Relaxed point defects in Al2CuLiS4 (Pmn21)

Each is one defect in a periodic cell, named by the atoms that it adds and removes. Nearby atoms may have rearranged, and its site needn't be the most stable one. Unless it was free, the lattice is the bulk crystal's, which may come from another functional.

Ni in place of one Cu atom (Al16Cu7Li8NiS32, charge +1, atomic moments summing to 1.8 μB), loosely relaxed in r2SCAN:
64
Lattice="7.3758 6.6426 -6.1978 7.3758 -6.6426 -6.1978 -7.3758 6.6426 -6.1978" pbc="T T T"
S 5.592 7.652 -16.349
S 7.379 4.383 -16.193
Al 5.552 5.526 -15.5
S 1.894 5.614 -13.265
S 5.492 5.586 -13.251
S 7.378 2.136 -13.174
S 3.691 2.237 -13.073
S 11.065 2.236 -13.072
S 3.688 8.886 -13.093
Al 1.862 1.055 -12.461
Al 12.895 1.055 -12.461
Al 5.53 1.059 -12.422
Al 9.226 1.059 -12.422
Li 7.378 4.398 -12.391
Cu 3.679 4.46 -12.37
Al 1.855 7.704 -12.436
Al 5.49 7.676 -12.442
S 1.786 1.01 -10.151
S 5.57 1.03 -10.159
S 9.186 1.03 -10.158
S -1.808 7.693 -10.169
S 1.811 7.694 -10.169
S 5.595 7.685 -10.184
S 3.687 -2.131 -10.083
S 11.069 -2.13 -10.083
S 3.695 4.514 -10.078
S 7.376 -2.238 -9.994
S 7.376 4.399 -9.979
S 0.004 4.477 -9.979
Ni 0.001 2.227 -9.408
Al 1.83 -1.116 -9.302
Al 5.545 -1.061 -9.327
Al 9.209 -1.062 -9.328
Li 3.706 2.25 -9.304
Cu 7.378 2.16 -9.282
Li 11.05 2.251 -9.305
Al -1.884 5.631 -9.309
Al 1.89 5.632 -9.309
Al 5.555 5.594 -9.339
Cu 0.001 8.803 -9.269
Li 3.708 8.878 -9.309
S 1.888 -1.056 -7.053
S 5.486 -1.029 -7.067
S 0.002 2.083 -7.071
S -5.491 5.612 -7.072
S -1.885 5.611 -7.057
S 1.889 5.612 -7.056
S 5.496 5.611 -7.071
S 7.378 -4.49 -6.955
S 7.378 2.135 -6.981
S 3.692 2.243 -6.895
Cu 3.7 -2.183 -6.172
Li 7.378 -2.205 -6.232
Al 1.889 1.034 -6.244
Al 5.525 1.061 -6.239
Li 0.002 4.392 -6.23
Li 7.379 4.405 -6.223
Cu -3.691 4.469 -6.18
Cu 3.695 4.47 -6.179
S 1.784 1.042 -3.986
S 3.685 -2.127 -3.88
Al 1.823 -1.05 -3.142
Cu 0.002 2.192 -3.058
Li 3.672 2.236 -3.113

Ni in place of one Cu atom (Al16Cu7Li8NiS32, charge +3, atomic moments summing to 1.8 μB), loosely relaxed in r2SCAN:
64
Lattice="7.3758 6.6426 -6.1978 7.3758 -6.6426 -6.1978 -7.3758 6.6426 -6.1978" pbc="T T T"
S 5.601 7.653 -16.34
S 7.378 4.376 -16.183
Al 5.556 5.532 -15.497
S 1.895 5.608 -13.255
S 7.378 2.122 -13.187
S 5.489 5.581 -13.242
S 3.689 2.234 -13.071
S 11.068 2.234 -13.07
S 3.688 8.883 -13.094
Al 1.858 1.069 -12.444
Al 5.53 1.072 -12.414
Al 9.227 1.073 -12.414
Al 12.898 1.068 -12.443
Li 7.378 4.37 -12.375
Cu 3.678 4.471 -12.397
Al 1.852 7.704 -12.433
Al 5.497 7.679 -12.445
S 5.581 1.031 -10.154
S 9.175 1.031 -10.153
S -1.812 7.699 -10.163
S 1.816 7.7 -10.163
S 5.592 7.69 -10.182
S 3.685 -2.118 -10.088
S 11.07 -2.119 -10.088
S 1.778 1.013 -10.142
S 3.695 4.513 -10.076
S 7.378 -2.243 -9.99
S 7.378 4.403 -9.97
S 0.003 4.478 -9.974
Ni 0.001 2.229 -9.399
Al 1.823 -1.109 -9.3
Al 5.55 -1.063 -9.324
Al 9.206 -1.063 -9.324
Cu 7.378 2.162 -9.291
Li 3.705 2.251 -9.304
Li 11.051 2.251 -9.305
Al -1.883 5.624 -9.323
Al 1.887 5.625 -9.323
Al 5.55 5.589 -9.35
Cu 0.002 8.781 -9.297
Li 3.709 8.905 -9.294
S 5.485 -1.035 -7.058
S 0.002 2.081 -7.068
S -5.49 5.612 -7.067
S -1.888 5.612 -7.056
S 1.893 5.613 -7.056
S 5.494 5.612 -7.068
S 7.378 -4.506 -6.976
S 1.891 -1.062 -7.045
S 7.378 2.131 -6.982
S 3.692 2.241 -6.896
Cu 3.702 -2.171 -6.199
Li 7.378 -2.238 -6.218
Al 1.883 1.037 -6.247
Al 5.528 1.061 -6.235
Li 0.002 4.373 -6.216
Li 7.378 4.383 -6.203
Cu -3.691 4.487 -6.213
Cu 3.695 4.488 -6.212
S 1.787 1.047 -3.984
S 3.685 -2.129 -3.878
Al 1.829 -1.052 -3.151
Cu 0.001 2.171 -3.101
Li 3.67 2.261 -3.097

Ni in place of one Cu atom (Al16Cu7Li8NiS32, atomic moments summing to 0.9 μB), relaxed in r2SCAN:
64
Lattice="7.3758 6.6426 -6.1978 7.3758 -6.6426 -6.1978 -7.3758 6.6426 -6.1978" pbc="T T T"
S 5.613 7.676 -16.364
S 7.366 4.396 -16.174
Al 5.541 5.586 -15.521
S 1.875 5.619 -13.26
S 5.482 5.617 -13.26
S 7.365 2.142 -13.167
S 3.675 2.241 -13.074
S 11.055 2.242 -13.077
S 3.682 8.887 -13.081
Al 1.831 1.07 -12.435
Al 5.51 1.064 -12.422
Al 9.221 1.063 -12.423
Al 12.897 1.069 -12.437
Li 7.365 4.421 -12.404
Cu 3.677 4.473 -12.366
Al 1.845 7.709 -12.43
Al 5.514 7.705 -12.423
S 1.74 1.036 -10.163
S 5.554 1.042 -10.159
S 9.177 1.043 -10.16
S -1.814 7.68 -10.165
S 1.794 7.679 -10.166
S 5.56 7.678 -10.161
S 3.673 -2.12 -10.075
S 11.057 -2.122 -10.075
S 3.674 4.511 -10.071
S 7.367 -2.219 -9.981
S -0.01 4.406 -9.979
S 7.367 4.412 -9.982
Al 1.814 -1.056 -9.32
Al 5.529 -1.047 -9.325
Al 9.203 -1.046 -9.325
Ni -0.015 2.151 -9.268
Li 3.654 2.231 -9.311
Cu 7.366 2.178 -9.273
Li 11.079 2.231 -9.311
Al -1.84 5.594 -9.326
Al 1.82 5.594 -9.325
Al 5.53 5.587 -9.328
Cu -0.01 8.813 -9.264
Li 3.676 8.883 -9.31
S 1.874 -1.026 -7.059
S 5.481 -1.023 -7.063
S -5.503 5.621 -7.062
S -1.894 5.62 -7.062
S 1.874 5.619 -7.062
S 5.483 5.621 -7.065
S 7.364 -4.486 -6.992
S -0.008 2.148 -6.962
S 7.366 2.146 -6.975
S 3.675 2.244 -6.883
Cu 3.679 -2.17 -6.167
Li 7.366 -2.218 -6.2
Al 1.844 1.062 -6.224
Al 5.512 1.067 -6.231
Li -0.01 4.423 -6.203
Li 7.365 4.421 -6.206
Cu -3.698 4.474 -6.172
Cu 3.679 4.473 -6.172
S 1.796 1.036 -3.962
S 3.681 -2.132 -3.872
Al 1.825 -1.054 -3.128
Cu -0.01 2.187 -3.087
Li 3.68 2.24 -3.108

Ni in place of one Cu atom (Al40Cu19Li20NiS80, charge -1), relaxed in r2SCAN:
160
Lattice="-14.7516 0 0 -7.3758 -6.6426 12.3957 -7.3758 13.2852 6.1978" pbc="T T T"
S -9.191 1.046 2.245
S -5.559 1.046 2.245
S -16.48 1.072 2.246
S -13.027 1.073 2.248
S -11.069 4.499 2.323
S -3.684 4.501 2.322
S -7.376 4.41 2.416
S -14.753 4.303 2.454
Al -16.565 -1.003 3.056
Al -12.939 -1.003 3.056
Al -9.222 -1.05 3.065
Al -5.528 -1.05 3.064
Li -11.134 2.216 3.087
Cu -7.375 2.179 3.129
Li -3.611 2.221 3.092
Al -16.541 5.534 3.065
Al -12.964 5.534 3.065
Al -9.223 5.576 3.066
Al -5.53 5.578 3.065
Ni -14.763 2.152 3.192
S -16.639 -1.015 5.326
S -12.862 -1.016 5.326
S -9.259 -1.026 5.331
S -5.49 -1.026 5.331
S -16.636 5.612 5.338
S -12.865 5.611 5.337
S -9.261 5.616 5.333
S -5.489 5.618 5.333
S -7.374 2.143 5.423
S -14.75 2.16 5.37
S -14.752 8.788 5.418
S -7.376 8.79 5.418
S -18.441 2.235 5.516
S -11.06 2.233 5.515
S -18.44 8.883 5.513
S -11.063 8.882 5.512
Al -16.562 1.084 6.143
Al -12.939 1.084 6.144
Cu -18.431 -2.168 6.22
Li -14.751 -2.203 6.173
Cu -11.069 -2.168 6.219
Li -7.374 -2.22 6.18
Al -9.233 1.064 6.169
Al -5.516 1.063 6.169
Li -14.751 4.392 6.169
Li -7.374 4.419 6.184
Cu -18.438 4.46 6.221
Cu -11.064 4.458 6.22
Al -20.275 7.706 6.165
Al -16.604 7.697 6.159
Al -12.899 7.696 6.159
Al -9.228 7.705 6.165
Cu -18.441 11.113 6.231
Li -14.75 11.064 6.192
Cu -11.061 11.112 6.231
Li -7.376 11.073 6.196
S -20.325 1.025 8.439
S -16.559 1.029 8.43
S -12.944 1.03 8.43
S -9.178 1.026 8.438
S -20.328 7.674 8.432
S -16.557 7.675 8.429
S -12.947 7.675 8.429
S -9.177 7.673 8.432
S -18.44 -2.146 8.516
S -11.064 -2.145 8.515
S -18.44 4.503 8.517
S -11.063 4.502 8.516
S -18.448 11.161 8.521
S -11.055 11.159 8.523
S -14.752 -2.234 8.608
S -7.377 -2.238 8.601
S -14.752 4.405 8.607
S -7.376 4.404 8.612
S -22.127 11.053 8.613
S -14.752 11.063 8.613
Cu -14.752 -4.461 9.328
Cu -7.377 -4.468 9.317
Li -18.445 -4.421 9.291
Li -11.059 -4.419 9.289
Al -20.292 -1.066 9.269
Al -16.59 -1.053 9.261
Al -12.914 -1.052 9.26
Al -9.212 -1.064 9.269
Li -18.437 2.222 9.285
Cu -14.753 2.172 9.317
Li -11.065 2.222 9.285
Cu -7.376 2.174 9.329
Al -20.291 5.585 9.264
Al -16.585 5.584 9.26
Al -12.919 5.584 9.26
Al -9.213 5.584 9.264
Cu -22.128 8.833 9.325
Cu -14.752 8.831 9.316
Li -18.443 8.885 9.281
Li -11.061 8.883 9.281
S -20.25 -1.038 11.534
S -16.639 -1.032 11.53
S -12.864 -1.031 11.529
S -9.253 -1.036 11.533
S -24.009 5.614 11.53
S -20.244 5.615 11.53
S -16.64 5.612 11.527
S -12.862 5.612 11.527
S -14.75 -4.502 11.621
S -7.374 -4.506 11.6
S -22.127 2.136 11.622
S -14.751 2.138 11.614
S -22.128 8.788 11.62
S -14.751 8.785 11.611
S -18.437 -4.409 11.708
S -11.065 -4.407 11.705
S -18.443 2.231 11.711
S -11.06 2.232 11.711
S -18.442 8.882 11.709
S -11.062 8.882 11.709
Al -20.285 -5.578 12.404
Al -16.608 -5.576 12.377
Al -12.891 -5.576 12.378
Al -9.217 -5.577 12.402
Li -22.128 -2.251 12.44
Cu -18.441 -2.183 12.426
Li -14.751 -2.225 12.388
Cu -11.062 -2.181 12.426
Al -20.277 1.048 12.376
Al -9.225 1.05 12.376
Al -16.604 1.056 12.363
Al -12.898 1.056 12.364
Li -22.126 4.414 12.39
Li -14.751 4.416 12.378
Cu -18.442 4.46 12.422
Cu -11.06 4.461 12.422
Al -23.978 7.705 12.367
Al -20.277 7.705 12.367
Al -16.606 7.702 12.36
Al -12.897 7.702 12.361
S -23.928 1.007 14.634
S -20.328 1.006 14.634
S -16.554 1.028 14.628
S -12.95 1.029 14.628
S -23.93 7.672 14.632
S -20.325 7.672 14.632
S -16.554 7.667 14.621
S -12.951 7.667 14.621
S -25.814 4.499 14.716
S -18.441 4.498 14.715
S -22.128 4.405 14.815
S -14.752 4.406 14.8
Li -25.807 2.215 15.483
Cu -22.128 2.169 15.517
Li -18.448 2.214 15.482
Cu -14.753 2.178 15.52
Al -23.965 5.582 15.47
Al -20.29 5.582 15.47
Al -16.587 5.581 15.47
Al -12.917 5.581 15.471
S -27.615 5.617 17.725
S -24.011 5.617 17.732
S -20.241 5.618 17.732
S -16.64 5.617 17.724
